Relaxed structures: P63/mmc NbSe2(0001) on P-3m1 CaMg2As2(0001)

12 cells of NbSe2(0001) on 7 of CaMg2As2(0001), with [01-10] along [5-4-10]; the film is strained by −4.5% and −4.5% in the plane and +2.8% along its normal. The learned potential PET-MAD placed the film on the substrate, for up to three pairs of terminations. DFT then relaxed up to 6 Å on each side of the interface, with the rest of the substrate held and the rest of the film rigid, and the same atoms of each slab alone.

The strained slab of P63/mmc NbSe2(0001) alone (24 Nb and 48 Se atoms), relaxed in r2SCAN+rVV10:
72
Lattice="-2.1677 11.2638 0 -8.6709 -7.5092 0 0 0 23.04" pbc="T T F"
Se -7.948 -2.665 6.585
Se -4.696 -2.04 6.585
Se -6.864 0.464 6.585
Se -3.612 1.089 6.585
Se -0.361 1.715 6.585
Se -9.032 2.967 6.585
Se -5.78 3.592 6.585
Se -2.529 4.218 6.585
Se -7.948 6.095 6.585
Se -4.696 6.721 6.585
Se -1.445 7.347 6.585
Se -3.612 9.85 6.585
Nb -6.147 -3.289 8.311
Nb -8.314 -0.786 8.311
Nb -5.063 -0.16 8.311
Nb -1.811 0.466 8.311
Nb -7.231 2.343 8.311
Nb -3.979 2.969 8.311
Nb -0.727 3.595 8.311
Nb -9.398 4.846 8.311
Nb -6.147 5.472 8.311
Nb -2.895 6.098 8.311
Nb -5.063 8.601 8.311
Nb -1.811 9.227 8.311
Se -7.952 -2.663 10.018
Se -4.7 -2.038 10.018
Se -6.868 0.465 10.018
Se -3.616 1.091 10.018
Se -0.365 1.717 10.018
Se -9.036 2.969 10.018
Se -5.784 3.594 10.018
Se -2.533 4.22 10.018
Se -7.952 6.097 10.018
Se -4.7 6.723 10.018
Se -1.449 7.349 10.018
Se -3.616 9.852 10.018
Se -7.588 -4.536 13
Se -6.504 -1.407 13
Se -3.252 -0.781 13
Se -8.671 1.096 13
Se -5.42 1.722 13
Se -2.168 2.348 13
Se -7.588 4.225 13
Se -4.336 4.851 13
Se -1.085 5.477 13
Se -6.504 7.354 13
Se -3.252 7.98 13
Se -2.168 11.109 13
Nb -6.141 -3.286 14.702
Nb -8.309 -0.783 14.702
Nb -5.058 -0.157 14.702
Nb -1.806 0.469 14.702
Nb -7.225 2.346 14.702
Nb -3.974 2.972 14.702
Nb -0.722 3.598 14.702
Nb -9.393 4.849 14.702
Nb -6.141 5.475 14.702
Nb -2.89 6.101 14.702
Nb -5.058 8.604 14.702
Nb -1.806 9.229 14.702
Se -7.588 -4.536 16.433
Se -6.504 -1.408 16.433
Se -3.253 -0.782 16.433
Se -8.672 1.096 16.433
Se -5.42 1.721 16.433
Se -2.169 2.347 16.433
Se -7.588 4.224 16.433
Se -4.337 4.85 16.433
Se -1.085 5.476 16.433
Se -6.504 7.353 16.433
Se -3.253 7.979 16.433
Se -2.169 11.108 16.433
